Relaxed structures from a DFT study of these cases:
- Al on Ga's site with added F near the interface of amorphous SiO2 on amorphous InGaZnO4 (model 2)
- Al on Ga's site near the interface of amorphous SiO2 on amorphous InGaZnO4 (model 2)

They can include metastable forms and reference structures, such as a clean host or a free molecule. Learned potentials proposed many of the starting structures, and made any amorphous part.

A periodic cell (AlFGa19In20O150Si35Zn20, charge -1), relaxed in r2SCAN:
246
Lattice="11 0 0 0 11 0 0 0 26.7144" pbc="T T T"
O 6.981 1.425 0.138
In 8.403 5.765 0.084
O 3.52 9.045 0.144
In 10.998 9.013 0.066
Zn 9.027 1.129 0.223
O 7.246 3.93 0.52
Zn 10.72 3.489 0.612
O 6.712 6.898 0.725
O 6.814 9.48 0.899
O 9.748 10.521 0.987
Zn 5.923 0.179 1.066
Ga 2.546 10.505 1.114
Zn 2.668 7.551 1.247
O 9.729 7.779 1.281
Zn 2.346 2.519 1.73
O 3.962 6.218 1.669
O 4.231 0.015 1.82
O 9.527 2.375 1.766
O 1.432 9.158 1.809
O 1.012 4.04 2.011
O 9.078 5.295 2.079
O 1.625 0.823 2.164
In 8.491 9.201 2.269
Zn 10.701 6.529 2.354
Zn 10.559 0.701 2.454
In 7.887 3.4 2.578
In 5.725 6.626 2.577
O 3.563 3.307 2.916
O 1.49 6.808 2.919
In 2.841 5.213 3.173
O 6.594 1.947 3.335
O 7.474 7.603 3.441
Ga 4.558 10.216 3.493
O 8.938 10.787 3.538
O 6.75 5.032 3.623
Ga 1.609 8.559 3.64
O 3.514 8.712 3.677
O 6.371 10.155 3.733
In 0.06 3.585 3.803
Ga 8.491 5.943 3.831
Zn 4.804 2.35 4.005
O 0.146 1.608 4.233
Zn 1.909 0.801 4.304
Ga 7.353 0.634 4.442
O 9.134 4.033 4.385
O 4.442 6.224 4.388
O 10.076 6.693 4.405
O 3.862 0.586 4.515
O 0.909 9.983 4.627
O 1.546 4.612 5.048
Zn 6.898 8.646 5.108
Zn 10.075 0.053 5.162
Ga 5.723 5.108 5.32
Ga 3.704 7.675 5.426
O 1.779 7.741 5.534
O 8.634 1.323 5.642
O 4.548 3.612 5.558
O 5.015 8.98 5.898
Ga 2.753 3.576 6.114
In 0.225 6.309 6.139
O 6.651 6.714 6.104
O 8.335 9.514 6.083
O 6.191 0.906 6.218
O 2.322 1.767 6.247
In 9.032 3.236 6.416
O 7.029 4.201 6.385
In 4.324 0.018 6.542
Ga 1.085 9.451 6.481
O 10.989 10.949 6.933
O 3.977 6.619 6.987
O 9.529 5.299 7.081
Zn 6.157 2.634 7.239
Zn 7.891 0.371 7.31
Ga 7.735 5.79 7.313
O 2.696 9.837 7.265
Ga 0.879 1.472 7.423
O 10.881 3.011 7.423
O 10.863 8.283 7.449
Zn 5.547 7.724 7.454
Ga 9.036 8.805 7.599
O 2.758 4.068 7.868
O 8.053 2.261 8.103
O 1.043 6.045 8.183
Ga 2.959 5.901 8.32
O 8.186 7.381 8.406
O 4.393 0.61 8.603
Zn 0.029 4.439 8.754
O 8.403 10.118 8.772
Zn 3.356 2.482 8.874
O 5.352 3.078 8.903
O 5.46 8.853 8.909
O 7.13 5.241 9.014
O 1.653 1.426 9.093
Ga 0.64 7.759 9.249
In 3.532 9.688 9.194
O 2.585 7.667 9.481
Al 5.639 4.6 9.688
O 4.225 5.656 9.707
Ga 8.549 2.621 9.824
Ga 8.662 6.109 9.873
O 0.558 9.526 10.042
Zn 9.855 10.484 10.037
O 9.436 4.324 10.148
O 9.929 1.442 10.219
O 10.299 7.009 10.253
In 6.982 8.831 10.317
In 5.225 1.242 10.511
Ga 0.664 1.943 10.535
O 0.99 3.78 10.808
O 3.711 2.657 10.853
O 7.252 1.987 10.967
Ga 3.674 7.003 11.011
O 3.547 10.545 11.088
F 6.125 4.57 11.346
O 7.867 7.001 11.301
O 6.092 10.482 11.39
O 5.327 7.748 11.531
O 8.736 9.646 11.498
Ga 2.683 3.869 11.682
In 1.621 10.08 11.781
Zn 10.518 4.639 11.944
O 0.964 1.076 12.112
O 2.986 5.656 12.141
O 2.724 8.215 12.198
In 7.68 0.404 12.33
In 9.617 7.878 12.335
In 4.487 9.4 12.793
O 10.812 6.265 12.887
In 6.569 6.495 12.93
Zn 1.502 7.042 13.171
Zn 6.695 3.522 13.315
O 0.285 9.018 13.313
O 6.159 1.734 13.412
O 8.235 4.783 13.429
O 2.511 3.492 13.463
O 10.384 3.419 13.648
O 8.934 0.687 13.839
O 2.434 10.379 13.839
In 0.997 2.081 13.919
O 5.567 4.939 13.883
O 8.089 7.678 13.96
O 5.093 7.582 14.125
In 3.591 5.156 14.211
O 5.495 10.422 14.268
Si 1.094 9.818 14.51
Si 9.229 4.136 14.554
Si 5.566 0.948 14.725
O 0.164 0.097 14.959
O 2.384 6.687 15.049
Si 9.528 0.026 15.148
O 4.156 1.607 15.197
O 8.209 3.121 15.36
Si 8.147 8.205 15.493
O 9.052 9.535 15.475
Si 5.224 7.783 15.716
O 1.635 2.436 15.789
O 9.898 5.01 15.776
O 1.293 8.911 15.829
O 6.589 1.164 15.989
Si 3.176 2.464 16.137
O 3.819 4.037 16.149
O 6.653 8.407 16.112
O 3.928 8.649 16.15
Si 2.489 7.879 16.173
O 9.21 0.928 16.446
Si 7.942 1.924 16.427
O 5.015 6.326 16.5
O 8.859 7.225 16.547
Si 9.471 5.857 17.099
Si 4.679 4.934 17.244
O 3.234 1.971 17.672
O 6 4.168 17.693
O 2.341 7.443 17.717
O 7.874 2.466 17.945
O 8.4 5.065 18.013
O 10.647 6.24 18.154
O 0.785 0.79 18.399
Si 7.393 3.905 18.47
O 3.757 5.036 18.552
Si 2.061 1.787 18.756
O 1.42 3.201 19.216
Si 2.511 7.946 19.242
O 9.916 9.778 19.249
O 2.916 9.497 19.428
Si 10.874 0.081 19.551
Si 10.86 6.564 19.735
O 1.114 7.559 19.944
O 2.917 1.115 19.966
O 3.654 7.135 20.033
O 7.271 3.86 20.078
Si 3.838 5.541 20.089
O 9.902 1.151 20.313
O 9.652 7.425 20.419
O 0.122 5.139 20.494
Si 2.556 10.646 20.522
Si 1.288 4.009 20.612
Si 9.299 9.002 20.584
O 0.959 10.602 20.671
O 5.261 5.325 20.756
O 2.686 4.775 20.919
O 7.705 9.086 20.942
Si 6.469 4.46 21.351
Si 9.408 0.609 21.771
O 1.051 2.892 21.767
O 9.826 9.994 21.819
O 7.787 0.564 21.908
O 3.218 10.481 21.957
O 5.831 3.265 22.232
O 7.377 5.434 22.234
Si 7.262 10.032 22.218
O 5.673 9.888 22.323
O 10.08 1.541 22.9
Si 4.411 10.611 23.015
Si 0.508 2.276 23.154
O 4.871 1.11 23.381
O 9.645 4.983 23.396
O 8.81 7.394 23.351
Si 8.276 5.861 23.506
Si 5.299 2.641 23.604
O 7.868 9.733 23.701
O 1.406 1.215 24.013
O 3.946 3.371 24.18
O 0.508 3.483 24.215
O 0.953 6.009 24.281
Si 8.88 8.652 24.374
O 3.888 9.909 24.362
Si 10.798 4.888 24.498
O 6.461 2.82 24.735
O 3.229 7.346 24.806
O 10.323 9.141 24.832
O 7.571 5.617 24.909
Si 2.067 6.375 25.398
O 5.588 8.334 25.449
Si 4.004 8.662 25.374
Si 1.214 1.258 25.642
Si 3.463 3.519 25.717
O 8.163 8.174 25.777
O 2.76 4.957 25.919
O 10.244 4.893 26.042
O 10.787 1.818 26.169
O 2.38 2.359 26.245
O 1.546 10.805 26.259
Si 6.373 2.889 26.36
Si 6.746 8.253 26.544
O 1.31 7.146 26.596
O 4.767 3.163 26.656

A periodic cell (AlFGa19In20O150Si35Zn20, charge +1), relaxed in r2SCAN:
246
Lattice="11 0 0 0 11 0 0 0 26.7144" pbc="T T T"
In 10.998 9.023 0.04
In 8.42 5.785 0.081
O 3.53 9.047 0.15
Zn 9.037 1.156 0.229
O 6.999 1.449 0.166
O 7.263 3.944 0.531
Zn 10.749 3.51 0.59
O 6.714 6.894 0.719
Zn 5.884 0.151 0.924
O 6.788 9.468 0.897
O 9.75 10.537 0.991
Ga 2.548 10.506 1.101
Zn 2.658 7.558 1.225
O 9.737 7.789 1.268
Zn 2.384 2.524 1.699
O 3.947 6.235 1.673
O 4.234 0.053 1.783
O 9.576 2.408 1.814
O 1.444 9.163 1.816
O 1.049 4.065 1.996
O 9.094 5.31 2.096
O 1.633 0.834 2.171
In 8.495 9.216 2.231
Zn 10.583 0.701 2.437
Zn 10.708 6.57 2.359
In 7.892 3.424 2.567
In 5.718 6.655 2.552
O 3.546 3.306 2.952
O 1.483 6.827 2.974
In 2.825 5.217 3.15
O 6.621 1.998 3.397
O 7.469 7.641 3.407
Ga 4.567 10.275 3.45
O 6.738 5.058 3.615
Ga 1.637 8.594 3.636
O 8.953 10.771 3.554
In 0.019 3.581 3.72
O 3.533 8.776 3.729
Ga 8.477 5.985 3.801
O 6.362 10.182 3.777
Zn 4.828 2.395 4.024
Zn 1.93 0.828 4.262
O 0.175 1.633 4.273
Ga 7.389 0.645 4.411
O 9.132 4.017 4.408
O 4.415 6.271 4.388
O 10.047 6.726 4.427
O 3.867 0.628 4.498
O 0.92 9.998 4.643
Zn 10.137 0.078 5.14
O 1.526 4.605 5.065
Zn 6.881 8.674 5.075
Ga 5.674 5.149 5.282
Ga 3.726 7.71 5.457
O 4.54 3.665 5.572
O 1.806 7.772 5.573
O 8.643 1.254 5.674
O 6.705 6.709 5.979
O 5.042 8.977 5.989
Ga 2.756 3.598 6.122
In 0.336 6.278 6.054
O 7.052 4.017 6.197
O 8.271 9.446 6.197
O 6.176 0.9 6.284
O 2.381 1.777 6.323
In 9.12 3.146 6.415
In 4.292 0.039 6.509
Ga 1.081 9.457 6.49
O 9.654 5.267 6.984
O 4.02 6.634 7.03
O 10.992 10.957 6.964
Ga 7.994 5.998 7.065
Zn 7.865 0.268 7.285
O 2.684 9.872 7.285
Zn 6.171 2.5 7.441
Ga 0.924 1.449 7.462
O 10.911 2.985 7.499
Zn 5.583 7.716 7.497
O 10.863 8.289 7.486
O 6.88 4.613 7.587
Ga 9.062 8.781 7.677
O 2.823 4.088 7.891
O 8.082 2.183 8.124
O 1.108 6.088 8.205
Ga 3.015 5.916 8.374
O 8.167 7.243 8.417
O 4.381 0.632 8.596
Zn 0.079 4.49 8.72
Zn 3.368 2.489 8.841
O 8.359 10.034 8.857
O 5.438 8.757 9.045
O 5.479 2.989 9.147
O 1.677 1.469 9.161
In 3.542 9.716 9.194
Ga 0.682 7.812 9.251
O 2.598 7.771 9.558
Ga 8.514 2.688 9.823
F 6.824 5.197 9.861
O 4.116 5.69 9.882
Ga 8.719 6.177 9.915
O 0.525 9.599 10.043
O 9.394 4.413 10.055
Zn 9.818 10.541 10.07
O 9.879 1.495 10.237
Al 5.263 4.374 10.309
O 10.32 7.109 10.255
In 6.957 8.943 10.422
In 5.168 1.284 10.506
Ga 0.604 1.999 10.532
O 3.844 3.047 10.829
O 0.923 3.844 10.803
Ga 3.665 7.101 11.133
O 3.523 10.693 11.078
O 7.314 2.219 11.167
O 7.884 7.141 11.243
O 6.094 10.643 11.397
O 8.71 9.758 11.578
Ga 2.574 4.006 11.689
O 5.291 7.88 11.848
In 1.573 10.162 11.756
Zn 10.509 4.699 11.97
O 0.95 1.16 12.11
O 5.598 4.698 12.075
O 2.848 5.77 12.252
In 9.633 7.988 12.333
O 2.711 8.335 12.272
In 7.676 0.472 12.447
Zn 6.836 3.395 12.793
In 6.65 6.398 12.8
In 4.379 9.654 12.817
O 10.752 6.334 12.87
Zn 1.458 7.074 13.206
O 0.304 9.093 13.308
O 2.53 3.462 13.43
O 6.172 1.771 13.512
O 8.08 4.755 13.492
O 10.318 3.487 13.617
O 9.056 0.785 13.841
O 2.431 10.523 13.812
In 0.918 2.116 13.935
O 8.113 7.599 13.872
In 3.538 5.094 14.221
O 5.545 10.439 14.289
O 5.281 6.302 14.457
Si 1.136 9.872 14.506
Si 9.144 4.121 14.581
Si 5.587 0.966 14.808
O 0.178 0.088 15.035
O 2.215 6.521 15.059
Si 9.531 0.028 15.156
O 4.142 1.572 15.239
O 8.936 9.551 15.312
O 8.235 3.053 15.4
Si 8.153 8.15 15.395
O 4.021 8.287 15.677
O 1.627 2.505 15.759
O 9.812 5.034 15.757
Si 5.295 7.291 15.776
O 1.424 8.91 15.758
O 6.609 8.184 15.896
O 6.585 1.157 16.085
O 3.873 4.021 16.15
Si 2.518 7.769 16.069
Si 3.156 2.45 16.155
O 9.187 0.845 16.494
Si 7.965 1.897 16.502
O 8.924 7.297 16.51
O 5.078 6.252 16.998
Si 9.384 5.87 17.089
Si 4.631 4.768 17.443
O 2.51 7.496 17.644
O 3.172 1.983 17.685
O 5.897 3.903 17.863
O 8.18 5.139 17.887
O 7.987 2.488 17.998
O 10.547 6.149 18.175
O 0.75 0.789 18.41
Si 7.382 3.885 18.517
O 3.612 4.835 18.666
Si 2.017 1.781 18.796
Si 2.553 7.915 19.21
O 1.387 3.191 19.27
O 9.868 9.78 19.254
O 2.968 9.454 19.456
Si 10.852 0.06 19.565
Si 10.837 6.541 19.731
O 1.109 7.528 19.8
O 2.893 1.083 19.97
O 3.632 7.047 20.022
O 7.365 3.912 20.124
Si 3.777 5.455 20.165
O 9.916 1.141 20.353
O 9.663 7.426 20.433
O 0.104 5.143 20.527
Si 2.551 10.608 20.528
Si 9.28 8.994 20.597
O 0.953 10.523 20.639
Si 1.244 3.992 20.67
O 5.237 5.242 20.746
O 2.635 4.744 21.048
O 7.687 9.06 20.955
Si 6.485 4.461 21.375
Si 9.386 0.592 21.794
O 0.981 2.858 21.794
O 9.812 9.979 21.833
O 7.763 0.546 21.897
O 3.188 10.484 21.98
O 5.882 3.241 22.246
Si 7.233 10.019 22.215
O 7.332 5.483 22.262
O 5.643 9.876 22.318
O 10.035 1.508 22.953
Si 4.396 10.612 23.019
Si 0.458 2.255 23.186
O 4.875 1.105 23.393
O 9.617 4.979 23.402
O 8.825 7.402 23.367
Si 8.262 5.88 23.519
Si 5.317 2.631 23.61
O 7.836 9.732 23.705
O 1.386 1.208 24.031
O 3.966 3.373 24.184
O 0.471 3.469 24.241
O 0.941 6.002 24.278
Si 8.873 8.673 24.369
O 3.881 9.921 24.379
Si 10.779 4.889 24.493
O 6.472 2.816 24.751
O 3.213 7.348 24.809
O 10.31 9.186 24.826
O 7.561 5.638 24.927
Si 2.055 6.37 25.391
O 5.58 8.322 25.44
Si 3.998 8.661 25.367
Si 1.217 1.26 25.654
Si 3.475 3.525 25.713
O 8.169 8.192 25.785
O 2.752 4.955 25.92
O 10.243 4.909 26.049
O 10.8 1.823 26.209
O 2.397 2.353 26.255
O 1.536 10.8 26.27
Si 6.382 2.908 26.369
Si 6.74 8.243 26.527
O 1.299 7.145 26.596
O 4.775 3.181 26.67

A periodic cell (AlFGa19In20O150Si35Zn20, charge +1), relaxed in r2SCAN:
246
Lattice="11 0 0 0 11 0 0 0 26.7144" pbc="T T T"
In 0.002 9.008 0.041
In 8.419 5.786 0.09
Zn 9.032 1.134 0.216
O 6.996 1.443 0.156
O 3.531 9.022 0.152
O 7.253 3.945 0.543
Zn 10.74 3.49 0.592
O 6.718 6.894 0.749
Zn 5.892 0.156 0.949
O 6.791 9.466 0.9
O 9.745 10.515 0.976
Ga 2.555 10.49 1.09
Zn 2.679 7.533 1.231
O 9.736 7.765 1.264
Zn 2.372 2.527 1.693
O 3.968 6.205 1.697
O 4.237 0.026 1.788
O 9.566 2.382 1.793
O 1.438 9.154 1.802
O 1.037 4.06 1.997
O 1.631 0.826 2.14
O 9.092 5.301 2.099
In 8.496 9.192 2.231
Zn 10.725 6.531 2.327
Zn 10.584 0.69 2.414
In 7.908 3.415 2.566
In 5.732 6.625 2.592
O 1.492 6.809 2.948
O 3.499 3.272 3.009
In 2.837 5.209 3.172
O 6.627 1.972 3.35
O 7.48 7.613 3.448
Ga 4.574 10.228 3.454
O 8.97 10.755 3.534
Ga 1.635 8.574 3.615
O 6.765 5.043 3.671
O 3.54 8.716 3.673
In 0.057 3.578 3.754
Ga 8.508 5.961 3.823
O 6.378 10.158 3.751
Zn 4.846 2.363 3.996
Zn 1.941 0.808 4.21
O 0.189 1.619 4.253
Ga 7.399 0.622 4.371
O 9.149 4.02 4.394
O 4.434 6.214 4.437
O 10.078 6.712 4.426
O 3.869 0.604 4.471
O 0.94 9.996 4.611
Zn 10.13 0.086 5.123
O 1.558 4.606 5.07
Zn 6.882 8.648 5.095
Ga 5.745 5.124 5.35
Ga 3.717 7.684 5.435
O 1.8 7.768 5.548
O 8.624 1.267 5.629
O 4.622 3.597 5.599
O 4.999 9.016 5.905
Ga 2.801 3.57 6.082
In 0.298 6.293 6.083
O 6.644 6.741 6.141
O 8.273 9.483 6.166
O 6.164 0.93 6.272
O 2.397 1.762 6.317
In 9.053 3.166 6.378
In 4.282 0.085 6.499
O 7.075 4.222 6.477
Ga 1.105 9.465 6.453
O 10.985 10.945 6.924
O 9.601 5.238 7.041
O 3.967 6.715 7.075
Ga 7.813 5.798 7.218
Zn 7.841 0.283 7.266
Zn 6.165 2.64 7.283
O 2.682 9.919 7.28
Ga 0.896 1.446 7.415
O 10.904 2.981 7.397
Zn 5.508 7.871 7.479
O 10.905 8.307 7.471
Ga 9.083 8.77 7.609
O 2.891 4.08 7.843
O 8.09 2.177 8.089
O 1.078 6.082 8.2
Ga 2.959 5.903 8.344
O 8.36 7.198 8.355
O 4.333 0.771 8.585
Zn 10.95 4.499 8.592
Zn 3.27 2.459 8.807
O 8.385 10.008 8.827
O 5.464 9.096 8.93
O 1.607 1.465 9.137
O 5.723 3.058 9.105
O 6.536 5.353 9.058
Ga 0.725 7.88 9.237
In 3.496 9.822 9.201
F 6.058 6.758 9.279
O 2.617 7.843 9.566
Ga 8.49 2.668 9.791
O 3.873 5.601 9.949
Ga 8.909 6.265 9.883
O 9.332 4.435 10.003
O 0.532 9.655 10.023
Al 5.201 4.395 10.143
Zn 9.808 10.566 10.051
O 9.875 1.516 10.201
O 10.463 7.14 10.339
In 5.286 1.344 10.415
In 6.966 8.973 10.358
Ga 0.582 2.035 10.526
O 3.891 3.056 10.709
O 0.94 3.863 10.828
Ga 3.614 7.125 11.146
O 3.492 10.747 11.081
O 7.342 2.154 11.162
O 7.919 7.128 11.169
O 6.074 10.655 11.369
Ga 2.644 4.057 11.614
O 8.698 9.764 11.568
O 5.833 4.755 11.767
O 5.282 7.902 11.778
In 1.558 10.188 11.758
Zn 10.598 4.724 12.025
O 0.898 1.167 12.095
O 2.864 5.791 12.317
In 9.64 8.015 12.338
O 2.706 8.366 12.3
In 7.621 0.431 12.498
Zn 6.882 3.42 12.699
In 6.659 6.423 12.738
In 4.391 9.705 12.762
O 10.744 6.36 12.929
Zn 1.448 7.119 13.237
O 2.598 3.43 13.347
O 0.305 9.118 13.318
O 6.156 1.861 13.511
O 8.072 4.758 13.515
O 10.334 3.494 13.624
O 8.102 7.61 13.829
O 2.417 10.579 13.811
O 9.018 0.775 13.861
In 0.958 2.126 13.9
O 5.598 10.497 14.214
In 3.438 5.081 14.283
O 5.251 6.266 14.382
Si 1.136 9.91 14.512
Si 9.151 4.122 14.587
Si 5.591 1.015 14.784
O 0.164 0.112 15.044
O 2.159 6.527 15.108
Si 9.519 0.019 15.166
O 4.127 1.552 15.239
O 8.952 9.525 15.299
O 8.274 3.044 15.424
Si 8.14 8.139 15.363
O 4.013 8.271 15.612
O 1.644 2.572 15.72
Si 5.283 7.266 15.698
O 9.826 5.04 15.758
O 6.582 8.18 15.818
O 1.438 8.948 15.762
O 6.573 1.183 16.075
Si 2.518 7.795 16.076
Si 3.158 2.444 16.155
O 3.888 4.005 16.159
O 9.157 0.805 16.518
Si 7.965 1.89 16.512
O 8.869 7.273 16.493
O 5.082 6.244 16.938
Si 9.383 5.87 17.086
Si 4.646 4.776 17.439
O 3.148 1.961 17.677
O 2.553 7.546 17.651
O 5.908 3.92 17.878
O 8.209 5.119 17.906
O 7.976 2.471 18.012
O 10.548 6.191 18.16
O 0.739 0.791 18.417
Si 7.393 3.876 18.532
O 3.618 4.864 18.651
Si 2.005 1.782 18.803
Si 2.569 7.937 19.225
O 1.384 3.199 19.262
O 9.866 9.78 19.262
O 2.984 9.472 19.485
Si 10.846 0.062 19.576
Si 10.843 6.559 19.722
O 1.118 7.543 19.79
O 2.885 1.099 19.982
O 3.639 7.056 20.036
O 7.373 3.901 20.139
Si 3.782 5.463 20.162
O 9.908 1.143 20.36
O 9.671 7.431 20.439
O 0.109 5.155 20.508
Si 2.55 10.626 20.55
Si 9.278 8.996 20.607
O 0.952 10.531 20.648
Si 1.242 4 20.664
O 5.242 5.233 20.735
O 2.638 4.745 21.038
O 7.686 9.059 20.963
Si 6.483 4.452 21.381
Si 9.382 0.594 21.803
O 0.972 2.871 21.789
O 9.81 9.982 21.841
O 7.76 0.545 21.909
O 3.183 10.509 22.002
O 5.872 3.234 22.246
Si 7.229 10.016 22.224
O 7.321 5.475 22.274
O 5.638 9.876 22.318
O 10.034 1.512 22.957
Si 4.4 10.612 23.035
Si 0.459 2.26 23.185
O 4.889 1.098 23.419
O 9.61 4.975 23.41
O 8.813 7.396 23.37
Si 8.254 5.874 23.529
Si 5.32 2.631 23.619
O 7.83 9.726 23.713
O 1.391 1.211 24.022
O 3.965 3.368 24.185
O 0.473 3.47 24.243
O 0.934 5.999 24.283
Si 8.865 8.663 24.378
O 3.891 9.908 24.388
Si 10.773 4.885 24.5
O 6.474 2.832 24.755
O 3.21 7.338 24.802
O 10.306 9.169 24.829
O 7.557 5.634 24.938
Si 2.054 6.361 25.392
O 5.58 8.293 25.448
Si 4.001 8.642 25.37
Si 1.22 1.248 25.647
Si 3.473 3.518 25.715
O 8.163 8.18 25.793
O 2.753 4.949 25.921
O 10.239 4.899 26.056
O 10.801 1.806 26.199
O 2.394 2.347 26.253
O 1.549 10.788 26.253
Si 6.38 2.907 26.374
Si 6.736 8.233 26.541
O 1.306 7.131 26.604
O 4.77 3.173 26.675

A periodic cell (AlFGa19In20O150Si35Zn20, charge +1), relaxed in r2SCAN:
246
Lattice="11 0 0 0 11 0 0 0 26.7144" pbc="T T T"
In 8.372 5.719 0.03
O 6.982 1.416 0.146
In 0.01 9.034 0.083
Zn 9.027 1.16 0.214
O 3.541 9.053 0.165
O 7.249 3.907 0.518
Zn 10.736 3.51 0.593
O 6.713 6.87 0.725
Zn 5.889 0.124 0.949
O 6.82 9.452 0.902
O 9.745 10.565 1.038
Ga 2.567 10.514 1.121
Zn 2.672 7.566 1.244
O 9.765 7.857 1.348
Zn 2.364 2.531 1.686
O 3.955 6.224 1.67
O 4.248 0.037 1.823
O 9.554 2.399 1.784
O 1.451 9.18 1.827
O 1.033 4.055 2
O 9.086 5.322 2.054
O 1.645 0.838 2.203
Zn 10.714 6.538 2.332
In 8.473 9.215 2.293
Zn 10.568 0.725 2.463
In 7.895 3.414 2.566
In 5.727 6.628 2.565
O 1.497 6.827 2.921
O 3.527 3.288 2.955
In 2.833 5.216 3.155
O 6.624 1.988 3.399
O 7.472 7.612 3.445
Ga 4.59 10.225 3.483
O 6.763 5.044 3.611
Ga 1.617 8.575 3.646
O 8.981 10.82 3.56
O 3.527 8.733 3.696
O 6.407 10.159 3.747
In 0.067 3.585 3.772
Ga 8.504 5.961 3.804
Zn 4.812 2.353 3.994
O 0.141 1.601 4.234
Zn 1.935 0.829 4.315
O 9.152 4.033 4.375
O 4.445 6.22 4.387
O 10.083 6.697 4.406
O 3.892 0.579 4.533
Ga 7.355 0.648 4.463
O 0.896 9.994 4.644
O 1.547 4.626 5.038
Zn 6.919 8.631 5.12
Zn 10.087 -0.001 5.184
Ga 5.743 5.119 5.3
Ga 3.72 7.674 5.42
O 1.793 7.758 5.54
O 4.579 3.608 5.575
O 8.674 1.286 5.683
O 5.04 8.976 5.912
Ga 2.768 3.598 6.08
In 0.234 6.307 6.127
O 6.652 6.725 6.112
O 8.395 9.499 6.055
O 6.23 0.902 6.217
O 2.306 1.795 6.193
In 9.043 3.256 6.396
O 7.059 4.215 6.354
Ga 1.107 9.443 6.491
In 4.373 10.984 6.549
O 0.01 10.965 6.932
O 3.979 6.628 6.995
O 9.538 5.308 7.097
Zn 6.142 2.661 7.165
Zn 7.908 0.387 7.348
Ga 7.741 5.797 7.309
O 2.71 9.869 7.273
Ga 0.893 1.503 7.396
O 10.858 3.008 7.436
Zn 5.549 7.722 7.473
O 10.88 8.293 7.46
Ga 9.05 8.799 7.602
O 2.741 4.053 7.852
O 7.994 2.292 8.085
O 1.05 6.039 8.171
Ga 2.953 5.899 8.316
O 8.184 7.387 8.415
O 4.42 0.636 8.621
Zn 3.419 2.486 8.84
O 5.291 3.165 8.777
Zn 0.004 4.456 8.751
O 8.414 10.124 8.754
O 5.463 8.892 8.904
O 7.11 5.25 9.002
O 1.713 1.476 9.056
In 3.514 9.681 9.2
Ga 0.645 7.762 9.254
O 2.581 7.675 9.481
Al 5.62 4.62 9.691
O 4.188 5.645 9.72
Ga 8.524 2.601 9.82
Ga 8.65 6.096 9.879
O 0.566 9.535 10.039
Zn 9.854 10.485 10.04
O 9.948 1.448 10.136
O 9.408 4.306 10.151
O 10.302 6.991 10.242
In 6.961 8.799 10.345
Ga 0.672 1.953 10.494
In 5.163 1.137 10.629
O 3.776 2.714 10.799
O 0.996 3.786 10.774
O 7.216 1.878 10.896
Ga 3.66 6.994 11.024
O 3.55 10.563 11.084
F 6.136 4.541 11.328
O 7.869 6.996 11.301
O 5.321 7.71 11.524
O 8.736 9.645 11.478
O 6.076 10.403 11.479
Ga 2.683 3.886 11.653
In 1.619 10.08 11.79
Zn 10.498 4.61 11.932
O 0.969 1.083 12.067
O 2.961 5.659 12.158
O 2.729 8.224 12.194
In 7.665 0.381 12.358
In 9.601 7.893 12.35
O 10.836 6.274 12.809
In 6.577 6.458 12.934
In 4.492 9.351 12.858
Zn 1.511 7.054 13.204
O 0.295 8.995 13.315
O 6.134 1.712 13.404
O 2.541 3.439 13.414
O 8.24 4.805 13.41
Zn 6.709 3.498 13.452
O 10.397 3.455 13.637
O 9.003 0.751 13.769
O 2.435 10.373 13.825
In 0.984 2.07 13.89
O 5.549 4.918 13.878
O 8.093 7.672 13.945
O 5.108 7.564 14.124
In 3.574 5.117 14.231
O 5.501 10.408 14.306
Si 9.231 4.162 14.545
Si 1.1 9.812 14.514
Si 5.553 0.939 14.747
O 0.171 0.097 14.935
O 2.375 6.681 15.036
Si 9.53 0.068 15.104
O 4.141 1.594 15.206
O 8.172 3.135 15.296
O 8.983 9.598 15.394
Si 8.157 8.221 15.477
O 1.618 2.454 15.747
Si 5.229 7.746 15.725
O 9.878 5.018 15.779
O 1.301 8.906 15.827
O 6.595 1.192 15.986
Si 3.15 2.445 16.145
O 6.667 8.348 16.119
O 3.934 8.623 16.137
O 3.785 4.02 16.152
Si 2.489 7.866 16.183
O 9.225 0.979 16.393
Si 7.948 1.959 16.413
O 4.997 6.287 16.486
O 8.969 7.299 16.505
Si 9.457 5.893 17.097
Si 4.65 4.908 17.257
O 3.177 1.94 17.668
O 5.958 4.109 17.686
O 2.332 7.432 17.718
O 7.933 2.535 17.912
O 8.29 5.166 17.942
O 10.616 6.202 18.184
O 0.747 0.78 18.423
Si 7.375 3.945 18.448
O 3.733 5.028 18.559
Si 2.026 1.771 18.781
O 1.403 3.195 19.23
Si 2.492 7.936 19.251
O 9.888 9.766 19.281
O 2.892 9.489 19.433
Si 10.847 0.068 19.584
Si 10.84 6.548 19.762
O 1.093 7.548 19.942
O 2.896 1.1 19.979
O 3.635 7.127 20.039
O 7.28 3.891 20.054
Si 3.822 5.534 20.1
O 9.879 1.136 20.351
O 9.635 7.41 20.447
O 0.11 5.129 20.525
Si 2.536 10.63 20.537
Si 1.277 4 20.628
Si 9.282 8.986 20.618
O 0.94 10.588 20.695
O 5.253 5.323 20.75
O 2.677 4.762 20.933
O 7.689 9.069 20.98
Si 6.478 4.48 21.335
Si 9.395 0.593 21.811
O 1.044 2.879 21.781
O 9.811 9.975 21.858
O 7.776 0.548 21.964
O 3.198 10.46 21.974
O 5.862 3.286 22.236
O 7.396 5.469 22.195
Si 7.245 10.015 22.251
O 5.656 9.879 22.354
O 10.078 1.525 22.938
Si 4.395 10.618 23.02
Si 0.504 2.267 23.165
O 4.846 1.128 23.357
O 9.642 4.958 23.391
O 8.866 7.381 23.38
Si 8.285 5.858 23.481
Si 5.3 2.648 23.587
O 7.838 9.696 23.741
O 1.411 1.21 24.031
O 3.954 3.387 24.181
O 0.517 3.477 24.233
O 0.946 6.017 24.291
Si 8.886 8.644 24.392
O 3.893 9.94 24.396
Si 10.799 4.884 24.487
O 6.453 2.798 24.737
O 3.22 7.363 24.825
O 7.542 5.599 24.867
O 10.304 9.193 24.875
Si 2.06 6.383 25.404
Si 4.011 8.673 25.378
O 5.593 8.329 25.458
Si 1.216 1.265 25.65
Si 3.467 3.533 25.711
O 8.186 8.121 25.8
O 2.755 4.966 25.93
O 10.238 4.899 26.037
O 10.791 1.821 26.193
O 2.383 2.367 26.262
O 1.541 10.817 26.294
Si 6.363 2.874 26.353
Si 6.756 8.222 26.54
O 1.304 7.155 26.612
O 4.763 3.166 26.666
